Relaxed structures from a DFT study of the asymmetric 104° grain boundary (2 -3 5)/(-1 0 -1) in MnP-type NiSi

They can include metastable forms and reference structures, such as a clean host or a free molecule. Learned potentials proposed many of the starting structures, and made any amorphous part.

A form of the boundary (170 Ni and 170 Si atoms), relaxed in r2SCAN:
340
Lattice="8.2657 0 0.0035 -1.4951 15.2944 -0.0027 3.2695 -3.8929 32.2828" pbc="T T T"
Si -0.024 1.319 0.057
Ni 2.693 11.537 0.1
Ni 6.869 11.597 0.126
Si -0.432 9.485 0.152
Ni 0.652 13.238 0.431
Ni 4.731 13.207 0.409
Si 5.329 0.04 0.546
Si 5.052 8.197 0.728
Si 4.81 10.83 0.689
Ni 0.989 5.758 1.029
Si 6.149 3.74 1.109
Ni 5.173 5.832 1.079
Si 2.018 9.512 1.188
Ni 2.988 7.42 1.263
Ni 7.154 7.489 1.353
Si 3.285 2.438 1.606
Si 3.12 5.068 1.636
Si 2.707 13.214 1.613
Ni 3.303 0.046 1.728
Ni 7.394 -0.012 1.712
Ni 1.228 1.636 2.09
Ni 5.396 1.714 2.103
Si 0.313 3.759 2.148
Si -0.142 11.895 2.132
Si -0.258 14.528 2.198
Ni 4.071 9.492 2.417
Ni -0.029 9.553 2.404
Si 0.96 7.463 2.487
Ni 6.057 11.144 2.693
Ni 1.995 11.203 2.69
Si 5.117 13.239 2.679
Si 6.437 6.137 3.085
Si 6.192 8.81 3.121
Si 7.471 1.647 3.282
Ni 2.369 3.722 3.359
Ni 6.569 3.764 3.401
Si 3.425 7.478 3.523
Ni 0.286 5.429 3.679
Ni 4.387 5.374 3.663
Si 4.524 0.398 3.756
Si 4.52 3.033 3.947
Si 4.031 11.198 3.92
Ni 7.175 13.185 3.873
Ni 3.084 13.312 3.87
Ni 2.452 -0.39 4.179
Ni 6.638 -0.39 4.205
Si 1.613 1.746 4.385
Si 1.144 9.873 4.405
Si 1.051 12.542 4.387
Ni 1.351 7.53 4.71
Si 2.345 5.396 4.882
Ni 5.442 7.422 4.85
Ni 3.306 9.233 4.987
Si 6.366 11.188 4.998
Ni 7.379 9.097 5.197
Si 8.663 -0.408 5.353
Si 7.603 6.76 5.409
Ni 7.876 1.761 5.535
Si 7.819 4.15 5.477
Ni 3.686 1.681 5.556
Si 5.792 0.926 5.94
Si 4.262 13.555 5.906
Ni 1.664 3.38 6.007
Si 4.851 5.343 5.96
Ni 0.171 11.28 6.003
Ni 5.816 3.27 6.129
Ni 4.353 11.186 6.22
Si 2.913 7.564 6.35
Si 5.276 9.01 6.433
Ni 6.379 12.939 6.429
Si 2.688 -0.363 6.468
Ni 2.184 12.856 6.493
Si 2.238 10.553 6.668
Ni 2.793 5.386 7.18
Ni 6.899 5.488 7.207
Si 3.812 3.339 7.308
Ni 0.852 7.049 7.274
Ni 4.745 -0.37 7.507
Ni 4.75 7.027 7.545
Si -0.009 9.149 7.46
Ni 6.487 10.588 7.476
Ni 8.9 -0.293 7.595
Si 0.86 2.046 7.703
Si 0.067 12.827 7.671
Ni 6.992 1.364 7.826
Si 0.695 4.629 7.816
Ni 3 1.331 7.927
Si 5.316 14.087 8.163
Si 4.3 10.873 8.51
Si 6.467 3.636 8.625
Si 2.735 7.597 8.691
Si 7.62 7.071 8.889
Si 2.653 13.218 8.937
Si 1.452 10.305 9.018
Si 5.268 1.061 9.14
Si 3.691 5.203 9.324
Si 5.276 8.315 9.398
Ni 1.545 5.949 9.61
Ni 5.817 5.933 9.618
Ni 7.359 9.32 9.635
Si 6.71 11.539 9.593
Si 1.302 -0.781 9.709
Ni 4.449 3.115 9.701
Ni 8.548 3.209 9.66
Si 2.333 2.185 9.844
Ni 0.623 12.365 9.826
Ni 7.455 0.055 9.944
Ni 3.275 9.338 9.932
Ni 4.671 12.589 9.887
Ni 3.4 0.002 9.969
Ni 3.854 7.017 10.999
Ni 6.587 3.936 11.137
Ni 2.529 4.064 11.137
Ni 7.963 7.078 11.121
Ni 5.354 10.192 11.1
Ni 1.172 10.196 11.246
Ni 6.743 13.247 11.238
Ni 1.251 0.909 11.32
Si 8.668 4.892 11.334
Si 1.806 7.971 11.313
Ni 2.566 13.262 11.309
Ni 5.36 1.088 11.357
Si 7.496 1.874 11.409
Si 3.312 11.138 11.434
Si 6.151 -1.066 11.5
Si 5.892 6.139 11.858
Si 7.33 9.265 11.921
Si 4.529 3.183 12.005
Si 0.46 12.329 12.09
Si 3.311 0.092 12.16
Si 4.818 8.476 12.595
Si 3.493 5.46 12.7
Si 6.245 11.564 12.72
Si 9.124 -0.696 12.849
Si 2.189 2.411 12.774
Si 7.565 3.651 13.32
Si 0.629 6.681 13.275
Si 2.052 9.734 13.36
Si 3.45 12.808 13.417
Si 6.293 0.629 13.455
Ni 1.418 4.536 13.475
Ni 5.523 4.586 13.542
Ni 2.762 7.557 13.452
Ni 6.828 7.578 13.455
Ni 4.185 10.616 13.516
Ni 7.048 -1.565 13.583
Ni 8.408 1.514 13.581
Ni 4.221 1.564 13.646
Ni 8.247 10.624 13.559
Ni 2.883 -1.568 13.662
Ni 7.672 5.439 14.927
Ni 0.718 8.437 14.891
Ni 4.815 8.477 14.913
Ni 2.109 11.527 14.933
Ni 4.992 -0.646 14.98
Ni 2.183 2.444 15.047
Ni 6.368 2.441 14.984
Ni 3.49 5.462 14.984
Ni 6.188 11.553 14.984
Ni 9.07 -0.636 15.066
Si 5.615 6.339 15.133
Si 6.928 9.366 15.085
Si 8.304 12.453 15.125
Si 2.93 0.27 15.192
Si 4.308 3.329 15.212
Si 2.745 7.572 15.727
Si 7.008 -1.565 15.826
Si 8.393 1.532 15.837
Si 1.434 4.566 15.764
Si 4.123 10.619 15.765
Si 1.661 9.865 16.444
Si 5.931 0.778 16.516
Si 8.62 6.832 16.517
Si 3.045 12.963 16.455
Si 7.308 3.825 16.554
Si 4.439 5.058 17.148
Si 5.746 8.068 17.069
Si 7.124 11.127 17.089
Si 1.75 -1.056 17.155
Si 3.126 2.031 17.196
Ni 7.871 8.953 17.234
Ni 0.984 12.033 17.215
Ni 3.866 -0.156 17.297
Ni 7.945 -0.13 17.348
Ni 6.564 5.936 17.297
Ni 3.686 8.956 17.297
Ni 5.062 12.043 17.301
Ni 5.239 2.92 17.368
Ni 9.335 2.96 17.39
Ni 2.381 5.958 17.354
Ni 5.833 9.833 18.635
Ni 7.17 12.965 18.619
Ni 1.806 0.773 18.722
Ni 4.531 6.811 18.739
Ni 1.645 9.883 18.7
Ni 3.006 12.962 18.698
Ni 5.869 0.781 18.765
Ni 3.226 3.82 18.826
Ni 7.292 3.84 18.829
Ni 8.636 6.862 18.806
Si 3.761 10.768 18.826
Si 6.604 -1.411 18.864
Si 8.001 1.663 18.921
Si 9.425 4.716 19.006
Si 2.489 7.747 18.961
Si 0.929 12.093 19.432
Si 7.865 8.986 19.507
Si 3.809 -0.167 19.561
Si 6.561 5.937 19.581
Si 5.236 2.922 19.686
Si 6.743 11.306 20.121
Si 9.593 -0.932 20.191
Si 5.524 8.214 20.276
Si 2.723 2.132 20.36
Si 4.161 5.258 20.423
Si 6.741 0.26 20.847
Si 3.903 12.463 20.781
Si 1.386 6.505 20.947
Si 2.557 9.523 20.872
Ni 4.694 10.309 20.924
Ni 7.488 -1.865 20.972
Ni 3.311 -1.849 21.043
Ni 8.882 1.201 21.035
Si 8.248 3.427 20.968
Ni 8.803 10.488 20.961
Ni 7.524 7.333 21.144
Ni 3.467 7.461 21.144
Ni 4.7 1.206 21.181
Ni 2.091 4.319 21.16
Ni 6.2 4.38 21.282
Ni 6.779 2.059 22.349
Ni 2.599 11.342 22.337
Ni 6.653 11.395 22.312
Ni 5.383 -1.192 22.394
Si 7.72 9.212 22.437
Ni 9.43 -0.968 22.454
Ni 2.695 2.077 22.646
Ni 1.506 8.189 22.621
Ni 5.605 8.282 22.58
Si 8.751 12.179 22.572
Si 3.344 -0.142 22.688
Ni 8.509 5.448 22.671
Ni 4.236 5.464 22.663
Si 4.778 3.082 22.883
Si 6.362 6.194 22.957
Si 4.785 10.336 23.141
Si 7.401 -1.821 23.344
Si 8.602 1.092 23.263
Si 2.434 4.326 23.392
Si 7.319 3.801 23.59
Si 3.587 7.761 23.656
Si 5.754 0.524 23.77
Si 4.738 -2.689 24.118
Ni 7.054 10.066 24.354
Si 9.359 6.768 24.465
Ni 3.062 10.033 24.455
Si 9.987 -1.43 24.609
Si 9.194 9.351 24.578
Ni 5.303 4.37 24.736
Ni 1.153 11.69 24.685
Ni 3.567 0.809 24.805
Si 10.063 2.248 24.821
Ni 5.308 11.767 24.774
Ni 9.201 4.348 25.007
Si 6.242 8.058 24.973
Ni 3.154 5.909 25.074
Ni 7.261 6.011 25.101
Si 7.816 0.844 25.613
Ni 7.87 -1.459 25.788
Si 4.777 2.387 25.847
Si 7.366 11.76 25.812
Ni 3.675 -1.542 25.852
Si 7.141 3.834 25.931
Ni 5.701 0.211 26.061
Ni 4.238 8.127 26.151
Ni 9.883 0.117 26.278
Si 5.202 6.054 26.32
Ni 8.39 8.017 26.274
Si 4.262 10.471 26.341
Si 5.792 -2.158 26.375
Ni 2.177 9.636 26.746
Ni 6.368 9.716 26.725
Si 2.234 7.247 26.803
Si 2.451 4.638 26.872
Si 1.391 11.806 26.927
Ni 2.675 2.3 27.084
Si 3.688 0.209 27.283
Ni 6.748 2.164 27.294
Ni 4.612 3.975 27.431
Si 7.708 6.001 27.399
Ni 8.702 3.868 27.57
Si 9.003 -1.145 27.894
Si 8.91 1.524 27.876
Si 8.441 9.652 27.896
Ni 3.416 11.787 28.076
Ni 7.602 11.787 28.102
Si 5.533 8.365 28.334
Ni 6.97 -1.915 28.41
Ni 2.878 -1.788 28.408
Si 6.022 0.199 28.361
Si 5.53 10.999 28.525
Ni 5.667 6.023 28.617
Ni 9.768 5.968 28.602
Si 6.629 3.919 28.758
Ni 3.485 7.633 28.88
Ni 7.685 7.675 28.922
Si 2.583 9.75 28.999
Si 3.862 2.588 29.159
Si 3.617 5.261 29.196
Si 4.936 -1.842 29.602
Ni 8.058 0.195 29.591
Ni 3.997 0.253 29.588
Si 9.094 3.934 29.794
Ni 10.083 1.845 29.877
Ni 5.983 1.906 29.864
Si 10.312 -3.131 30.083
Si 10.195 -0.498 30.149
Si 9.741 7.638 30.133
Ni 4.658 9.684 30.178
Ni 8.826 9.761 30.191
Si 6.934 6.329 30.645
Ni 2.66 11.409 30.569
Ni 6.75 11.351 30.553
Si 7.347 -1.817 30.668
Si 6.768 8.96 30.675
Ni 2.9 3.908 30.928
Ni 7.066 3.977 31.018
Si 8.036 1.886 31.093
Ni 4.88 5.565 31.202
Si 3.905 7.658 31.172
Ni 9.065 5.639 31.252
Si 5.244 0.568 31.592
Si 5.001 3.2 31.553
Si 4.724 11.357 31.735
Ni 9.401 -1.841 31.85
Ni 5.323 -1.81 31.872
Si 10.486 1.912 32.129
Ni 3.185 -0.2 32.155
Ni 7.36 -0.14 32.181
Si 10.078 10.078 32.224

A form of the boundary (170 Ni and 170 Si atoms), relaxed in r2SCAN:
340
Lattice="8.2657 0 0.0072 -1.4951 15.2944 -0.0048 3.2712 -3.8803 32.2973" pbc="T T T"
Si -0.021 1.319 0.058
Si -0.436 9.488 0.149
Ni 2.69 11.538 0.096
Ni 6.864 11.597 0.124
Ni 0.649 13.238 0.432
Ni 4.727 13.208 0.406
Si 5.328 0.041 0.546
Si 5.055 8.194 0.721
Si 4.806 10.83 0.686
Ni 0.993 5.758 1.036
Si 6.152 3.739 1.11
Ni 5.176 5.831 1.08
Si 2.017 9.512 1.186
Ni 2.988 7.421 1.266
Ni 7.16 7.488 1.348
Si 3.287 2.44 1.611
Si 3.124 5.068 1.642
Si 2.705 13.215 1.614
Ni 3.302 0.047 1.728
Ni 7.393 -0.011 1.711
Ni 1.23 1.636 2.092
Ni 5.397 1.713 2.103
Si -0.149 11.898 2.131
Si 0.319 3.76 2.152
Si -0.26 14.53 2.198
Ni 4.069 9.486 2.413
Ni -0.029 9.555 2.399
Si 0.961 7.464 2.496
Ni 6.055 11.142 2.693
Ni 1.986 11.205 2.683
Si 5.114 13.24 2.678
Si 6.449 6.129 3.077
Si 6.195 8.805 3.1
Si 7.474 1.649 3.28
Ni 2.374 3.726 3.366
Ni 6.573 3.764 3.402
Si 3.423 7.475 3.525
Ni 0.296 5.43 3.685
Ni 4.392 5.378 3.671
Si 4.518 0.398 3.755
Si 4.523 3.035 3.946
Si 4.022 11.194 3.9
Ni 7.169 13.19 3.874
Ni 3.079 13.307 3.874
Ni 2.449 -0.393 4.185
Ni 6.634 -0.383 4.201
Si 1.612 1.746 4.387
Si 1.138 9.872 4.399
Si 1.04 12.534 4.391
Ni 1.36 7.526 4.727
Ni 5.459 7.409 4.82
Si 2.357 5.402 4.892
Ni 3.301 9.222 4.998
Si 6.362 11.193 4.999
Ni 7.373 9.098 5.178
Si 8.654 -0.411 5.361
Si 7.612 6.761 5.421
Ni 7.874 1.762 5.533
Si 7.819 4.152 5.476
Ni 3.682 1.687 5.555
Si 5.788 0.929 5.938
Si 4.27 13.571 5.908
Ni 1.663 3.386 6.007
Si 4.851 5.361 5.976
Ni 0.153 11.271 6.027
Ni 5.812 3.275 6.12
Ni 4.334 11.214 6.185
Si 5.26 9.015 6.345
Si 2.877 7.6 6.419
Si 2.688 -0.346 6.471
Ni 2.178 12.872 6.473
Ni 6.384 12.925 6.452
Si 2.228 10.557 6.653
Ni 2.793 5.411 7.186
Ni 6.895 5.49 7.197
Si 3.807 3.352 7.3
Ni 0.821 7.057 7.332
Si 0.047 9.196 7.446
Ni 4.747 -0.365 7.516
Ni 6.422 10.543 7.528
Ni 8.908 -0.287 7.6
Ni 4.776 7.038 7.603
Si 0.863 2.056 7.711
Si 0.084 12.843 7.677
Ni 6.996 1.356 7.825
Si 0.693 4.641 7.811
Ni 3.008 1.345 7.932
Si 5.324 14.11 8.158
Si 4.131 10.996 8.46
Si 6.483 3.598 8.605
Si 2.772 7.568 8.77
Si 7.464 7.115 8.883
Si 5.361 8.817 8.951
Si 1.506 10.324 9.042
Si 2.631 13.241 8.956
Si 5.27 1.083 9.146
Si 3.686 5.219 9.328
Ni 5.848 5.711 9.588
Ni 1.525 5.921 9.608
Ni 7.444 9.384 9.642
Si 6.705 11.575 9.608
Si 1.309 -0.773 9.717
Ni 4.465 3.143 9.708
Ni 8.564 3.231 9.668
Ni 0.618 12.37 9.841
Si 2.348 2.205 9.852
Ni 3.341 9.345 9.939
Ni 4.676 12.619 9.889
Ni 3.406 0.021 9.98
Ni 7.458 0.05 9.955
Ni 3.785 6.947 11.011
Ni 2.536 4.08 11.148
Ni 7.953 7.086 11.108
Ni 5.385 10.223 11.123
Ni 6.605 3.902 11.178
Ni 1.273 0.915 11.328
Si 8.663 4.903 11.349
Si 1.798 7.981 11.311
Ni 1.191 10.207 11.257
Ni 2.569 13.269 11.321
Ni 6.751 13.263 11.256
Ni 5.377 1.108 11.365
Si 7.523 1.865 11.42
Si 3.335 11.146 11.443
Si 6.153 -1.051 11.514
Si 5.869 6.143 11.802
Si 7.337 9.265 11.927
Si 4.537 3.193 12.02
Si 0.47 12.334 12.107
Si 3.331 0.102 12.171
Si 4.794 8.465 12.531
Si 3.495 5.456 12.724
Si 6.265 11.573 12.738
Si 2.199 2.425 12.787
Si 9.14 -0.686 12.862
Si 7.575 3.648 13.335
Si 0.616 6.686 13.266
Ni 6.809 7.565 13.437
Si 2.066 9.738 13.367
Si 3.462 12.813 13.427
Si 6.305 0.64 13.469
Ni 1.424 4.542 13.489
Ni 5.537 4.606 13.544
Ni 2.75 7.558 13.454
Ni 4.198 10.623 13.52
Ni 7.057 -1.556 13.591
Ni 8.427 1.515 13.597
Ni 8.259 10.626 13.57
Ni 2.897 -1.558 13.67
Ni 4.231 1.573 13.66
Ni 7.68 5.44 14.932
Ni 0.72 8.438 14.892
Ni 4.816 8.475 14.886
Ni 2.118 11.533 14.937
Ni 5.002 -0.638 14.988
Ni 6.38 2.449 14.998
Ni 3.497 5.462 14.997
Ni 6.195 11.557 14.993
Ni 9.08 -0.628 15.077
Ni 2.199 2.453 15.064
Si 5.621 6.345 15.134
Si 6.926 9.361 15.074
Si 8.312 12.459 15.13
Si 2.939 0.278 15.204
Si 4.327 3.336 15.231
Si 2.751 7.575 15.725
Si 7.017 -1.56 15.835
Si 1.441 4.573 15.776
Si 4.13 10.619 15.766
Si 8.406 1.539 15.853
Si 1.664 9.868 16.441
Si 5.94 0.788 16.528
Si 8.629 6.834 16.517
Si 3.053 12.967 16.459
Si 7.319 3.832 16.568
Si 5.743 8.071 17.062
Si 7.13 11.128 17.09
Si 1.758 -1.052 17.163
Si 3.144 2.045 17.22
Si 4.449 5.062 17.16
Ni 7.871 8.953 17.229
Ni 0.99 12.035 17.217
Ni 3.875 -0.15 17.3
Ni 6.573 5.944 17.296
Ni 3.689 8.958 17.296
Ni 5.068 12.045 17.305
Ni 7.952 -0.127 17.356
Ni 5.254 2.931 17.407
Ni 9.35 2.969 17.402
Ni 2.39 5.967 17.361
Ni 5.839 9.834 18.634
Ni 7.173 12.964 18.623
Ni 1.81 0.781 18.723
Ni 4.533 6.801 18.749
Ni 1.643 9.892 18.697
Ni 3.012 12.963 18.702
Ni 5.872 0.784 18.773
Ni 7.32 3.849 18.839
Ni 8.646 6.865 18.805
Si 3.765 10.767 18.824
Si 6.608 -1.406 18.866
Si 8.004 1.669 18.926
Ni 3.261 3.842 18.856
Si 9.454 4.721 19.028
Si 2.495 7.759 18.959
Si 0.93 12.093 19.431
Si 7.871 8.982 19.506
Si 3.805 -0.166 19.556
Si 6.575 5.951 19.569
Si 5.276 2.942 19.763
Si 6.739 11.304 20.123
Si 9.6 -0.927 20.186
Si 5.533 8.214 20.274
Si 2.733 2.142 20.367
Si 4.201 5.264 20.491
Si 3.917 12.458 20.78
Si 6.735 0.261 20.851
Si 1.407 6.504 20.944
Si 2.547 9.542 20.874
Ni 4.693 10.299 20.928
Ni 3.318 -1.856 21.038
Ni 7.5 -1.862 20.972
Ni 8.879 1.2 21.037
Si 8.272 3.426 20.982
Ni 8.797 10.491 20.965
Ni 7.534 7.327 21.146
Ni 3.465 7.505 21.115
Ni 4.685 1.184 21.17
Ni 2.117 4.321 21.186
Ni 6.285 4.46 21.283
Ni 2.612 11.357 22.339
Ni 6.664 11.386 22.314
Ni 5.393 -1.212 22.405
Ni 6.729 2.062 22.354
Si 7.722 9.202 22.442
Ni 9.452 -0.963 22.453
Ni 1.506 8.175 22.626
Ni 5.605 8.263 22.585
Si 8.761 12.18 22.577
Si 3.365 -0.168 22.685
Ni 2.626 2.022 22.651
Ni 8.545 5.486 22.685
Ni 4.222 5.696 22.705
Si 6.384 6.188 22.966
Si 4.8 10.324 23.148
Si 7.439 -1.834 23.338
Si 8.564 1.083 23.252
Si 4.709 2.589 23.342
Si 2.606 4.292 23.411
Si 7.298 3.839 23.524
Si 3.587 7.809 23.689
Si 5.939 0.411 23.834
Si 4.746 -2.703 24.136
Ni 7.062 10.062 24.362
Si 9.377 6.766 24.482
Ni 3.074 10.051 24.468
Si 9.986 -1.437 24.617
Si 9.207 9.351 24.583
Ni 5.294 4.369 24.69
Ni 1.162 11.694 24.693
Ni 3.647 0.864 24.765
Si 10.023 2.211 24.848
Ni 5.323 11.772 24.778
Ni 9.249 4.349 24.961
Si 6.263 8.055 24.993
Ni 3.175 5.917 25.096
Ni 7.277 5.996 25.107
Si 7.842 0.85 25.64
Ni 3.686 -1.518 25.842
Ni 7.892 -1.465 25.82
Si 7.381 11.753 25.822
Si 4.81 2.391 25.948
Si 7.193 3.807 25.875
Ni 5.736 0.193 26.108
Ni 4.258 8.132 26.173
Ni 9.917 0.135 26.267
Si 5.219 6.045 26.318
Ni 8.407 8.021 26.286
Si 5.8 -2.164 26.386
Si 4.282 10.477 26.355
Ni 6.388 9.72 26.739
Si 2.251 7.255 26.817
Ni 2.196 9.644 26.76
Si 2.458 4.646 26.873
Si 1.416 11.818 26.933
Ni 2.697 2.309 27.115
Si 3.708 0.214 27.295
Ni 6.769 2.185 27.296
Si 7.713 6.004 27.402
Ni 4.611 3.998 27.474
Ni 8.71 3.881 27.566
Si 9.03 -1.127 27.902
Si 8.932 1.535 27.895
Si 8.458 9.661 27.906
Ni 3.436 11.79 28.093
Ni 7.621 11.8 28.109
Si 5.547 8.372 28.348
Ni 6.991 -1.9 28.419
Ni 2.901 -1.783 28.419
Si 6.048 0.213 28.393
Si 5.552 11.009 28.538
Ni 5.678 6.029 28.623
Ni 9.774 5.977 28.609
Si 6.647 3.931 28.769
Ni 3.497 7.643 28.892
Ni 7.696 7.681 28.927
Si 2.596 9.758 29.014
Si 3.875 2.602 29.193
Si 3.621 5.278 29.216
Si 4.956 -1.833 29.616
Ni 8.084 0.202 29.61
Ni 4.015 0.265 29.601
Si 9.109 3.942 29.798
Ni 6.001 1.92 29.88
Ni 10.099 1.852 29.895
Si 10.33 -3.123 30.095
Si 9.751 7.647 30.142
Si 10.219 -0.491 30.162
Ni 4.673 9.694 30.19
Ni 8.84 9.771 30.202
Ni 2.677 11.418 30.582
Ni 6.768 11.36 30.565
Si 7.365 -1.808 30.68
Si 6.946 6.338 30.652
Si 6.783 8.967 30.682
Ni 2.91 3.919 30.945
Ni 7.082 3.986 31.028
Si 8.053 1.895 31.108
Ni 4.894 5.576 31.214
Si 3.918 7.668 31.184
Ni 9.077 5.649 31.258
Si 5.264 0.577 31.608
Si 5.015 3.213 31.572
Si 4.742 11.366 31.747
Ni 5.343 -1.801 31.887
Ni 9.421 -1.831 31.862
Si 10.506 1.918 32.144
Ni 3.206 -0.19 32.17
Ni 7.38 -0.131 32.197
Si 10.091 10.088 32.236
